Relaxed structures from a DFT study of O on C's site next to interstitial O in SiC (P63mc)

They can include metastable forms and reference structures, such as a clean host or a free molecule. Learned potentials proposed many of the starting structures, and made any amorphous part.

A periodic cell (C79O2Si80, charge +2), relaxed in HSE06:
161
Lattice="-6.1457 10.6446 0 7.6821 -2.6612 -10.0564 -12.2914 -5.3223 0" pbc="T T T"
Si -7.687 2.664 -10.05
Si -4.613 2.663 -10.051
Si -3.071 5.317 -10.053
Si 3.069 5.32 -10.054
Si -0.002 5.312 -10.046
C -6.143 -5.29 -8.171
C -3.049 -5.282 -8.185
C -7.683 -2.653 -8.177
C -4.607 -2.659 -8.183
C -1.524 -2.661 -8.181
C 1.558 -2.68 -8.166
C 4.593 -2.582 -8.154
C -9.242 -0.004 -8.165
C -6.153 -0.001 -8.176
C -3.088 -0.04 -8.181
C 0.002 -0.036 -8.178
C 3.062 0 -8.186
C -1.575 2.54 -8.189
C 1.561 2.557 -8.194
C -7.703 2.659 -8.163
C -4.619 2.652 -8.167
C -10.734 2.755 -8.152
C -0.007 4.994 -8.154
C -6.142 5.319 -8.172
C -3.056 5.306 -8.162
Si 3.09 1.746 -7.551
Si -1.615 4.26 -7.572
Si 1.604 4.274 -7.572
Si -4.571 -6.105 -7.545
Si 0.008 -3.553 -7.544
Si -6.142 -3.518 -7.545
Si -3.058 -3.52 -7.546
Si -7.685 -0.88 -7.544
Si -4.621 -0.897 -7.545
Si -1.538 -0.901 -7.545
Si 1.539 -0.904 -7.544
Si 4.583 -0.804 -7.547
Si -3.109 1.712 -7.548
Si -0.003 1.72 -7.55
Si -9.241 1.777 -7.534
Si -6.161 1.772 -7.545
Si -7.68 4.442 -7.544
Si -4.615 4.428 -7.54
Si -3.052 7.086 -7.532
Si 0.003 7.547 -7.422
O -0.01 5.983 -7.111
C -9.21 -3.545 -5.658
C -6.143 -3.513 -5.653
C -3.058 -3.517 -5.651
C -10.724 -0.952 -5.678
C -7.694 -0.87 -5.655
C -4.619 -0.884 -5.653
C -1.536 -0.888 -5.65
C -3.099 1.745 -5.657
C -6.17 1.778 -5.655
C -0.002 1.752 -5.654
C -7.686 4.445 -5.652
C -4.608 4.438 -5.651
C -1.58 4.356 -5.677
C -10.733 4.522 -5.65
C -7.696 -6.136 -5.65
C 1.545 -0.891 -5.649
C -9.291 1.787 -5.647
O -12.288 2.311 -5.605
C -6.127 7.097 -5.649
C -3.004 7.099 -5.641
Si -0.008 5.039 -5.083
Si -9.238 -5.291 -5.016
Si -6.144 -5.261 -5.015
Si -1.52 -2.651 -5.019
Si -7.683 -2.642 -5.026
Si -4.601 -2.643 -5.021
Si -9.227 -0.001 -5.026
Si -6.15 0.005 -5.028
Si -3.081 -0.018 -5.024
Si -0.001 -0.018 -5.024
Si -1.562 2.589 -5.024
Si 1.545 2.607 -5.021
Si -7.694 2.673 -5.029
Si -4.622 2.656 -5.031
Si -13.9 2.808 -4.969
Si -10.68 2.819 -4.973
Si -6.142 5.324 -5.025
Si -3.072 5.309 -5.023
Si -9.188 5.375 -5.018
Si -4.598 7.987 -5.02
C -12.295 0.028 -3.241
C -9.224 0.001 -3.154
C -7.69 2.659 -3.152
C -9.223 -5.314 -3.134
C -10.755 -2.667 -3.144
C -7.683 -2.654 -3.144
C -4.603 -2.655 -3.134
C -6.147 0 -3.145
C -3.073 -0.006 -3.136
C 0 -0.004 -3.135
C -1.542 2.65 -3.147
C -13.818 2.682 -3.14
C -10.77 2.683 -3.146
C -4.611 2.656 -3.148
C -12.292 5.341 -3.137
C -9.213 5.332 -3.135
C -6.146 5.32 -3.14
C -3.072 5.32 -3.15
C -7.676 7.983 -3.128
C -4.606 7.984 -3.135
Si -10.761 -4.437 -2.501
Si -7.686 -4.423 -2.505
Si -12.295 -1.788 -2.536
Si -9.216 -1.773 -2.516
Si -6.142 -1.772 -2.51
Si -3.067 -1.773 -2.499
Si -13.837 0.892 -2.539
Si -10.749 0.891 -2.544
Si -7.679 0.884 -2.518
Si -4.61 0.882 -2.515
Si -1.538 0.879 -2.51
Si -6.147 3.541 -2.523
Si -3.079 3.543 -2.518
Si -15.377 3.562 -2.497
Si -12.292 3.58 -2.494
Si -9.205 3.558 -2.509
Si -10.749 6.22 -2.504
Si -7.676 6.211 -2.5
Si -4.611 6.207 -2.512
Si -6.147 8.871 -2.498
C -10.76 0.882 -0.654
C -10.759 -4.428 -0.612
C -12.291 -1.759 -0.646
C -9.213 -1.773 -0.632
C -6.139 -1.781 -0.62
C -13.823 0.89 -0.648
C -7.677 0.875 -0.629
C -4.606 0.883 -0.621
C -1.536 0.9 -0.618
C -15.369 3.55 -0.615
C -9.22 3.527 -0.633
C -6.15 3.531 -0.64
C -12.292 3.551 -0.619
C -3.077 3.552 -0.628
C -13.832 6.209 -0.616
C -10.752 6.205 -0.615
C -7.683 6.196 -0.6
C -4.613 6.208 -0.623
C -9.211 8.877 -0.592
C -6.152 8.881 -0.592
Si -12.299 -5.3 -0.003
Si -7.68 -2.661 -0.001
Si -13.83 -2.643 -0.011
Si -10.748 -2.645 -0.015
Si -12.291 0.008 -0.013
Si -9.216 -0.001 -0.012
Si -6.14 -0.01 -0.001
Si -3.066 0.017 -0.006
Si -10.76 2.648 -0.008
Si -7.681 2.643 -0.008
Si -13.829 2.662 -0.004
Si -4.614 2.658 -0.015
Si -9.228 5.29 -0.009
Si -6.14 5.292 -0.015
Si -3.072 5.326 -0.01

A periodic cell (C79O2Si80), relaxed in HSE06:
161
Lattice="-6.1457 10.6446 0 7.6821 -2.6612 -10.0564 -12.2914 -5.3223 0" pbc="T T T"
Si -4.609 -7.983 -10.053
Si 0.003 -0.002 -10.055
Si -1.53 2.658 -10.054
Si -3.07 -5.336 -10.039
Si -1.521 -2.666 -10.036
O -5.406 4.916 -8.78
C -6.192 -5.318 -8.175
C -3.188 -5.321 -8.167
C -7.692 -2.66 -8.175
C 1.483 -2.736 -8.165
C 4.596 -2.665 -8.17
C -4.63 -2.65 -8.17
C -1.587 -2.576 -8.166
C -9.198 0.021 -8.172
C -6.152 0.016 -8.172
C -3.078 0 -8.174
C 0 0.001 -8.168
C 3.048 -0.017 -8.174
C -4.558 2.578 -8.176
C -10.763 2.663 -8.167
C -7.654 2.747 -8.165
C -1.515 2.652 -8.167
C 1.547 2.668 -8.171
C -2.957 5.317 -8.171
C 0.041 5.321 -8.171
Si -4.431 4.338 -7.632
Si -4.679 -6.209 -7.541
Si -6.161 -3.544 -7.546
Si -3.095 -3.537 -7.537
Si -7.679 -0.882 -7.546
Si -4.617 -0.876 -7.544
Si 1.516 -0.913 -7.543
Si 4.583 -0.893 -7.545
Si -1.56 -0.846 -7.536
Si -3.045 1.743 -7.539
Si -9.209 1.796 -7.538
Si -6.137 1.796 -7.537
Si 0.017 1.774 -7.539
Si 3.067 1.768 -7.544
Si -1.47 4.427 -7.537
Si 1.563 4.444 -7.539
O -6.896 5.747 -7.513
Si -3.079 7.075 -7.532
Si -0.004 7.091 -7.541
Si -0.123 -3.413 -7.412
Si -7.876 4.471 -7.41
C -7.695 -6.211 -5.656
C -9.219 -3.547 -5.655
C -6.148 -3.549 -5.656
C -7.683 -0.885 -5.655
C -4.611 -0.881 -5.654
C 1.528 -0.883 -5.655
C -6.158 1.784 -5.652
C -10.777 4.43 -5.651
C -4.64 4.456 -5.737
C -3.068 -3.551 -5.646
C -10.753 -0.889 -5.647
C -1.55 -0.865 -5.642
C -12.298 1.771 -5.649
C -9.225 1.764 -5.645
C -3.075 1.784 -5.648
C 0.004 1.779 -5.645
C -7.751 4.391 -5.56
C -1.534 4.435 -5.648
C -3.082 7.104 -5.644
C -6.142 7.173 -5.562
Si -4.622 2.678 -5.052
Si -6.18 5.341 -5.065
Si -3.086 5.326 -5.051
Si -6.155 -5.326 -5.039
Si -10.75 -2.659 -5.022
Si -7.682 -2.659 -5.037
Si -4.605 -2.662 -5.042
Si -1.553 -2.633 -4.993
Si -12.291 -0.001 -5.024
Si -9.219 -0.009 -5.022
Si -6.147 0.011 -5.043
Si -3.082 0.014 -5.022
Si -0.005 0.006 -5.025
Si 3.062 0 -5.043
Si -7.7 2.638 -4.988
Si -10.761 2.657 -5.028
Si -1.534 2.664 -5.024
Si -9.254 5.322 -4.993
Si -4.599 8.009 -4.989
Si -1.541 7.984 -5.029
C -9.231 -5.33 -3.167
C -7.671 -2.668 -3.151
C -4.594 -2.665 -3.164
C -6.145 0.015 -3.169
C -4.612 2.673 -3.158
C -12.283 5.309 -3.163
C -6.147 5.323 -3.161
C -3.081 5.319 -3.159
C -10.746 -2.66 -3.13
C -12.29 -0.002 -3.141
C -9.214 -0.013 -3.13
C -3.077 0.006 -3.138
C -0.001 0.001 -3.139
C -7.684 2.646 -3.116
C -13.828 2.66 -3.144
C -10.75 2.651 -3.143
C -1.534 2.662 -3.139
C -9.231 5.324 -3.12
C -7.687 7.992 -3.121
C -4.598 7.992 -3.116
Si -7.681 -4.469 -2.569
Si -6.114 -1.757 -2.572
Si -10.754 -4.438 -2.514
Si -12.288 -1.775 -2.508
Si -9.203 -1.786 -2.494
Si -3.071 -1.768 -2.508
Si -13.831 0.884 -2.52
Si -10.751 0.878 -2.509
Si -7.679 0.878 -2.503
Si -4.614 0.895 -2.52
Si -1.537 0.888 -2.51
Si -12.286 3.537 -2.521
Si -9.22 3.543 -2.504
Si -15.357 3.553 -2.503
Si -6.147 3.553 -2.517
Si -3.075 3.55 -2.52
Si -10.761 6.211 -2.51
Si -7.682 6.21 -2.514
Si -4.612 6.209 -2.518
Si -6.142 8.874 -2.504
C -6.081 -1.746 -0.722
C -13.819 6.142 -0.717
C -10.754 -4.438 -0.623
C -12.282 -1.775 -0.62
C -9.161 -1.811 -0.56
C -13.83 0.885 -0.627
C -10.745 0.868 -0.621
C -7.678 0.881 -0.616
C -4.616 0.887 -0.62
C -1.536 0.888 -0.619
C -12.279 3.526 -0.634
C -9.216 3.542 -0.616
C -3.075 3.549 -0.628
C -15.356 3.559 -0.61
C -6.144 3.551 -0.624
C -10.752 6.208 -0.619
C -7.676 6.208 -0.622
C -4.607 6.212 -0.625
C -9.198 8.873 -0.624
C -6.135 8.874 -0.617
Si -7.547 -2.737 -0.185
Si -12.292 -0.002 0.001
Si -6.154 -0.02 -0.01
Si -3.075 -0.001 0
Si -10.748 2.647 -0.001
Si -16.891 2.667 -0.002
Si -13.823 2.662 -0.002
Si -4.613 2.659 -0.004
Si -1.54 2.663 -0.003
Si -15.354 5.342 -0.009
Si -12.281 5.296 -0.014
Si -6.141 5.324 -0.001
Si -3.075 5.322 -0.004
Si -10.729 7.988 -0.01
Si -7.667 7.983 -0.001

A periodic cell (C79O2Si80, charge +2), relaxed in DD-r2SCAN (15.1% exact exchange):
161
Lattice="-6.1389 10.6329 0 7.6736 -2.6582 -10.0476 -12.2778 -5.3164 0" pbc="T T T"
Si 0.003 -5.314 -10.046
Si 1.541 -2.665 -10.045
Si -7.678 2.664 -10.038
Si -4.607 2.663 -10.039
Si -3.067 5.314 -10.041
Si -0.001 5.309 -10.036
Si 3.065 5.316 -10.042
C -6.136 -5.281 -8.161
C -3.046 -5.274 -8.175
C -4.601 -2.653 -8.173
C -1.522 -2.656 -8.172
C 1.557 -2.674 -8.156
C -7.675 -2.647 -8.168
C -9.232 -0.002 -8.155
C -6.146 0.002 -8.167
C -3.084 -0.037 -8.172
C 0.002 -0.033 -8.169
C 3.06 0.002 -8.176
C -1.573 2.542 -8.179
C 1.56 2.558 -8.184
C -7.695 2.659 -8.154
C -4.613 2.652 -8.157
C -6.135 5.315 -8.162
C -3.051 5.303 -8.153
C 4.591 -2.578 -8.144
C -10.725 2.753 -8.142
C -0.006 4.989 -8.146
Si -1.613 4.259 -7.562
Si 1.602 4.272 -7.562
Si -4.566 -6.097 -7.536
Si -6.135 -3.511 -7.536
Si -3.054 -3.514 -7.537
Si 0.009 -3.546 -7.535
Si -7.676 -0.877 -7.535
Si -4.615 -0.893 -7.536
Si -1.536 -0.898 -7.536
Si 1.538 -0.901 -7.534
Si 4.579 -0.801 -7.537
Si -3.104 1.713 -7.539
Si -0.002 1.721 -7.541
Si 3.087 1.747 -7.542
Si -9.231 1.777 -7.525
Si -6.154 1.773 -7.535
Si -7.671 4.44 -7.534
Si -4.61 4.426 -7.531
Si -3.046 7.08 -7.523
Si 0.003 7.538 -7.414
O -0.01 5.981 -7.095
C -9.199 -3.539 -5.65
C -10.712 -0.95 -5.67
C -1.577 4.352 -5.669
C -7.688 -6.127 -5.641
C -6.136 -3.507 -5.645
C -3.054 -3.511 -5.644
C -7.686 -0.866 -5.647
C -4.614 -0.88 -5.646
C -1.534 -0.885 -5.643
C 1.543 -0.887 -5.641
C -3.096 1.745 -5.649
C -9.282 1.787 -5.639
C -6.163 1.778 -5.647
C -0.002 1.751 -5.646
O -12.274 2.318 -5.6
C -7.677 4.443 -5.644
C -4.602 4.435 -5.643
C -10.72 4.52 -5.642
C -6.12 7.092 -5.642
C -2.998 7.094 -5.634
Si -0.008 5.034 -5.077
Si -9.227 -5.283 -5.009
Si -6.137 -5.252 -5.008
Si -7.674 -2.637 -5.019
Si -4.596 -2.638 -5.015
Si -1.519 -2.646 -5.013
Si -9.217 0.001 -5.019
Si -6.144 0.007 -5.021
Si -3.078 -0.015 -5.017
Si -0.001 -0.016 -5.017
Si -1.561 2.588 -5.016
Si 1.544 2.606 -5.014
Si -7.685 2.672 -5.022
Si -4.616 2.656 -5.024
Si -13.882 2.808 -4.963
Si -10.67 2.818 -4.967
Si -6.134 5.32 -5.018
Si -3.067 5.305 -5.016
Si -9.178 5.372 -5.011
Si -4.593 7.98 -5.013
C -12.281 0.03 -3.237
C -9.213 -5.306 -3.129
C -10.743 -2.662 -3.139
C -7.674 -2.649 -3.139
C -4.598 -2.65 -3.129
C -9.213 0.004 -3.149
C -6.14 0.002 -3.14
C -3.069 -0.003 -3.132
C 0 -0.002 -3.13
C -1.54 2.649 -3.142
C -13.802 2.682 -3.136
C -10.757 2.683 -3.142
C -7.681 2.658 -3.146
C -4.606 2.656 -3.143
C -12.278 5.338 -3.132
C -9.202 5.329 -3.13
C -6.138 5.317 -3.135
C -3.068 5.317 -3.145
C -7.668 7.977 -3.123
C -4.6 7.978 -3.13
Si -10.748 -4.43 -2.497
Si -7.678 -4.415 -2.5
Si -12.281 -1.785 -2.531
Si -9.206 -1.769 -2.511
Si -6.135 -1.767 -2.506
Si -3.063 -1.769 -2.495
Si -13.821 0.894 -2.536
Si -10.737 0.893 -2.54
Si -7.67 0.886 -2.513
Si -4.604 0.884 -2.51
Si -1.536 0.88 -2.505
Si -6.14 3.54 -2.518
Si -3.075 3.541 -2.513
Si -15.36 3.561 -2.493
Si -12.278 3.579 -2.49
Si -9.195 3.556 -2.504
Si -10.737 6.216 -2.499
Si -7.667 6.206 -2.496
Si -4.606 6.202 -2.508
Si -6.14 8.864 -2.494
C -10.747 0.884 -0.651
C -10.747 -4.421 -0.609
C -12.277 -1.755 -0.643
C -9.202 -1.768 -0.629
C -6.132 -1.776 -0.616
C -13.808 0.892 -0.645
C -7.668 0.877 -0.626
C -4.6 0.884 -0.618
C -1.534 0.902 -0.615
C -15.351 3.548 -0.613
C -9.21 3.526 -0.63
C -6.143 3.529 -0.636
C -12.278 3.55 -0.616
C -3.073 3.55 -0.625
C -13.816 6.205 -0.613
C -10.74 6.2 -0.612
C -7.674 6.192 -0.597
C -4.607 6.203 -0.62
C -9.201 8.87 -0.59
C -6.144 8.874 -0.589
Si -12.285 -5.292 0
Si -13.814 -2.638 -0.008
Si -10.736 -2.64 -0.012
Si -12.277 0.011 -0.011
Si -9.205 0.001 -0.01
Si -3.062 0.019 -0.004
Si -10.748 2.648 -0.006
Si -7.672 2.642 -0.005
Si -13.814 2.661 -0.001
Si -4.608 2.658 -0.012
Si -9.218 5.287 -0.005
Si -6.133 5.289 -0.011
Si -3.068 5.323 -0.008

A periodic cell (C79O2Si80), relaxed in DD-r2SCAN (15.1% exact exchange):
161
Lattice="-6.1389 10.6329 0 7.6736 -2.6582 -10.0476 -12.2778 -5.3164 0" pbc="T T T"
Si -3.067 -5.33 -10.028
Si -4.606 -2.66 -10.046
Si -1.519 -2.663 -10.025
Si 0.003 -0.003 -10.045
Si -10.743 2.659 -10.044
Si -1.529 2.654 -10.044
O -5.4 4.908 -8.77
C -6.186 -5.313 -8.167
C -3.186 -5.315 -8.158
C -7.685 -2.657 -8.167
C 1.48 -2.735 -8.157
C 4.59 -2.663 -8.162
C -4.626 -2.647 -8.162
C -1.586 -2.573 -8.157
C -9.189 0.02 -8.164
C -6.145 0.016 -8.164
C -3.075 0 -8.166
C -0.001 0 -8.16
C 3.045 -0.017 -8.166
C -4.552 2.575 -8.168
C -1.513 2.648 -8.159
C -10.752 2.66 -8.159
C -7.645 2.745 -8.156
C 1.545 2.664 -8.163
C -2.954 5.31 -8.164
C 0.04 5.315 -8.163
Si -4.427 4.332 -7.626
Si -4.674 -6.202 -7.534
Si -6.155 -3.541 -7.538
Si -3.094 -3.532 -7.53
Si -7.671 -0.881 -7.538
Si -4.613 -0.876 -7.536
Si 1.514 -0.912 -7.535
Si 4.578 -0.892 -7.538
Si -1.559 -0.846 -7.529
Si -3.042 1.741 -7.531
Si -9.2 1.794 -7.531
Si -6.129 1.795 -7.529
Si 0.017 1.772 -7.531
Si 3.063 1.766 -7.537
Si -1.47 4.421 -7.53
Si 1.56 4.438 -7.532
O -6.891 5.742 -7.516
Si -3.077 7.065 -7.525
Si -0.004 7.083 -7.533
Si -0.125 -3.413 -7.406
Si -7.867 4.469 -7.403
C -7.686 -6.205 -5.65
C -6.142 -3.545 -5.65
C -4.635 4.451 -5.732
C -9.21 -3.544 -5.649
C -3.066 -3.547 -5.64
C -10.742 -0.888 -5.641
C -7.675 -0.885 -5.649
C -4.607 -0.88 -5.648
C -1.548 -0.865 -5.636
C 1.526 -0.883 -5.649
C -12.284 1.769 -5.644
C -9.215 1.762 -5.639
C -6.151 1.782 -5.646
C -3.071 1.782 -5.643
C 0.004 1.776 -5.639
C -10.766 4.425 -5.645
C -7.742 4.387 -5.556
C -1.533 4.429 -5.642
C -3.079 7.095 -5.639
C -6.137 7.163 -5.558
Si -6.172 5.334 -5.057
Si -6.149 -5.321 -5.033
Si -10.738 -2.657 -5.017
Si -7.674 -2.657 -5.032
Si -4.601 -2.659 -5.036
Si -1.551 -2.631 -4.988
Si -12.278 -0.001 -5.018
Si -9.209 -0.009 -5.017
Si -6.141 0.01 -5.037
Si -3.079 0.013 -5.016
Si -0.005 0.005 -5.019
Si 3.059 -0.001 -5.037
Si -7.691 2.636 -4.984
Si -10.75 2.654 -5.022
Si -4.617 2.673 -5.046
Si -1.533 2.66 -5.018
Si -9.243 5.315 -4.988
Si -3.083 5.32 -5.045
Si -4.595 7.998 -4.985
Si -1.54 7.974 -5.024
C -9.221 -5.324 -3.163
C -4.59 -2.662 -3.16
C -6.138 0.014 -3.165
C -4.607 2.669 -3.155
C -12.27 5.303 -3.159
C -6.14 5.316 -3.156
C -3.078 5.313 -3.156
C -10.735 -2.658 -3.127
C -7.663 -2.665 -3.148
C -12.277 -0.003 -3.137
C -9.204 -0.014 -3.126
C -3.074 0.006 -3.135
C -0.001 0.001 -3.136
C -10.738 2.647 -3.14
C -7.676 2.643 -3.113
C -13.813 2.656 -3.141
C -1.533 2.659 -3.136
C -9.221 5.317 -3.117
C -7.679 7.983 -3.118
C -4.593 7.982 -3.114
Si -7.673 -4.464 -2.565
Si -6.108 -1.756 -2.567
Si -10.742 -4.433 -2.511
Si -12.275 -1.773 -2.505
Si -9.192 -1.785 -2.491
Si -3.068 -1.767 -2.505
Si -13.816 0.883 -2.517
Si -10.74 0.876 -2.505
Si -7.671 0.877 -2.5
Si -4.609 0.893 -2.517
Si -1.536 0.887 -2.507
Si -15.34 3.549 -2.501
Si -12.273 3.532 -2.518
Si -9.21 3.538 -2.501
Si -6.141 3.548 -2.514
Si -3.072 3.546 -2.517
Si -10.749 6.204 -2.508
Si -7.674 6.203 -2.51
Si -4.607 6.202 -2.515
Si -6.135 8.864 -2.501
C -6.074 -1.746 -0.719
C -13.803 6.136 -0.715
C -10.742 -4.433 -0.621
C -12.269 -1.774 -0.618
C -9.15 -1.81 -0.557
C -13.815 0.884 -0.625
C -10.733 0.866 -0.619
C -7.669 0.88 -0.615
C -4.611 0.885 -0.619
C -1.535 0.886 -0.618
C -12.265 3.521 -0.633
C -9.206 3.538 -0.615
C -6.138 3.546 -0.622
C -3.073 3.544 -0.626
C -15.339 3.555 -0.61
C -10.74 6.2 -0.618
C -7.667 6.201 -0.62
C -4.602 6.205 -0.623
C -9.188 8.863 -0.623
C -6.129 8.864 -0.616
Si -7.537 -2.736 -0.18
Si -6.148 -0.021 -0.01
Si -3.072 -0.001 0.001
Si -10.737 2.643 0
Si -16.872 2.664 -0.001
Si -13.809 2.659 -0.001
Si -4.609 2.655 -0.002
Si -1.539 2.659 -0.001
Si -15.337 5.337 -0.008
Si -12.267 5.288 -0.014
Si -6.134 5.317 0.001
Si -3.072 5.316 -0.003
Si -10.715 7.978 -0.01
Si -7.659 7.974 0

A periodic cell (C79O2Si80, charge +2), relaxed in r2SCAN:
161
Lattice="-6.1558 10.6621 0 7.6947 -2.6655 -10.0771 -12.3115 -5.3311 0" pbc="T T T"
Si 0.003 -5.329 -10.075
Si 1.545 -2.673 -10.075
Si -7.699 2.671 -10.068
Si -4.62 2.67 -10.069
Si -3.075 5.328 -10.071
Si -0.001 5.323 -10.068
Si 3.074 5.331 -10.071
C -6.153 -5.295 -8.185
C -3.054 -5.289 -8.199
C -7.696 -2.654 -8.192
C -4.614 -2.66 -8.197
C -1.526 -2.663 -8.196
C 1.562 -2.682 -8.18
C 4.602 -2.583 -8.169
C -9.258 -0.001 -8.179
C -6.163 0.002 -8.191
C -3.093 -0.037 -8.196
C 0.002 -0.033 -8.193
C 3.068 0.002 -8.2
C -1.578 2.548 -8.203
C 1.565 2.565 -8.208
C -7.716 2.666 -8.178
C -4.626 2.659 -8.182
C -10.753 2.762 -8.168
C -0.007 4.999 -8.175
C -6.152 5.33 -8.187
C -3.059 5.317 -8.177
Si -4.578 -6.113 -7.558
Si 0.009 -3.556 -7.557
Si -6.152 -3.52 -7.557
Si -3.063 -3.524 -7.559
Si -7.698 -0.879 -7.556
Si -4.628 -0.895 -7.558
Si -1.541 -0.9 -7.558
Si 1.542 -0.903 -7.557
Si 4.591 -0.803 -7.559
Si -3.113 1.718 -7.562
Si -0.002 1.725 -7.563
Si -6.171 1.778 -7.557
Si 3.095 1.752 -7.564
Si -1.617 4.271 -7.584
Si 1.606 4.284 -7.585
Si -4.622 4.438 -7.553
Si -7.692 4.452 -7.557
Si -9.257 1.782 -7.547
Si -3.055 7.1 -7.545
Si 0.003 7.562 -7.441
O -0.01 5.999 -7.121
C -7.709 -6.144 -5.658
C -9.225 -3.548 -5.667
C -6.153 -3.516 -5.662
C -3.062 -3.521 -5.661
C -10.743 -0.952 -5.687
C -7.707 -0.868 -5.664
C -4.626 -0.883 -5.662
C -1.539 -0.888 -5.66
C 1.547 -0.89 -5.658
C -3.104 1.75 -5.666
C -9.306 1.792 -5.656
C -6.179 1.783 -5.664
C -0.002 1.756 -5.663
C -4.614 4.448 -5.66
C -1.581 4.365 -5.685
C -10.749 4.532 -5.659
C -7.698 4.456 -5.661
C -6.137 7.111 -5.659
C -3.007 7.113 -5.65
O -12.307 2.322 -5.615
Si -0.008 5.049 -5.088
Si -9.253 -5.297 -5.023
Si -6.154 -5.267 -5.022
Si -1.523 -2.653 -5.028
Si -7.695 -2.644 -5.033
Si -4.609 -2.645 -5.029
Si -9.243 0.002 -5.033
Si -6.16 0.007 -5.036
Si -3.086 -0.015 -5.032
Si -0.001 -0.016 -5.032
Si -1.564 2.595 -5.031
Si 1.548 2.613 -5.028
Si -7.706 2.68 -5.036
Si -4.628 2.663 -5.038
Si -13.923 2.815 -4.977
Si -10.697 2.826 -4.981
Si -6.151 5.335 -5.033
Si -3.076 5.32 -5.03
Si -9.203 5.386 -5.026
Si -4.606 8.002 -5.027
C -12.315 0.029 -3.242
C -9.238 0.004 -3.158
C -10.786 2.69 -3.151
C -7.702 2.666 -3.155
C -4.618 2.663 -3.152
C -1.545 2.656 -3.151
C -3.076 5.331 -3.154
C -9.238 -5.32 -3.138
C -10.773 -2.67 -3.148
C -7.695 -2.656 -3.148
C -4.61 -2.657 -3.139
C -6.156 0.002 -3.149
C -3.078 -0.003 -3.141
C 0 -0.002 -3.14
C -13.841 2.689 -3.145
C -9.227 5.343 -3.139
C -6.155 5.332 -3.145
C -12.312 5.352 -3.141
C -7.689 7.999 -3.132
C -4.613 7.999 -3.139
Si -10.778 -4.443 -2.504
Si -7.699 -4.428 -2.507
Si -12.315 -1.791 -2.537
Si -9.231 -1.774 -2.519
Si -6.152 -1.772 -2.513
Si -3.072 -1.774 -2.503
Si -13.859 0.896 -2.542
Si -10.766 0.895 -2.547
Si -7.691 0.888 -2.52
Si -4.617 0.886 -2.518
Si -1.541 0.883 -2.513
Si -6.156 3.55 -2.525
Si -15.403 3.571 -2.5
Si -12.311 3.588 -2.497
Si -9.22 3.566 -2.511
Si -3.083 3.551 -2.52
Si -10.766 6.233 -2.507
Si -7.688 6.223 -2.504
Si -4.619 6.219 -2.515
Si -6.157 8.889 -2.502
C -10.777 0.886 -0.652
C -10.776 -4.433 -0.611
C -12.311 -1.76 -0.644
C -9.228 -1.773 -0.63
C -6.149 -1.781 -0.618
C -13.846 0.894 -0.647
C -7.689 0.879 -0.628
C -4.613 0.887 -0.62
C -1.538 0.904 -0.618
C -9.235 3.536 -0.631
C -6.159 3.539 -0.638
C -15.394 3.558 -0.614
C -12.312 3.56 -0.618
C -3.081 3.56 -0.627
C -13.854 6.222 -0.615
C -10.769 6.217 -0.614
C -7.695 6.209 -0.6
C -4.62 6.22 -0.622
C -9.226 8.895 -0.592
C -6.161 8.898 -0.592
Si -12.319 -5.306 -0.001
Si -13.853 -2.645 -0.008
Si -10.765 -2.647 -0.011
Si -12.311 0.011 -0.01
Si -9.231 0.001 -0.009
Si -3.07 0.019 -0.004
Si -7.693 2.65 -0.005
Si -13.852 2.669 -0.001
Si -10.777 2.655 -0.005
Si -4.621 2.665 -0.011
Si -9.243 5.302 -0.005
Si -6.15 5.304 -0.011
Si -3.077 5.338 -0.007
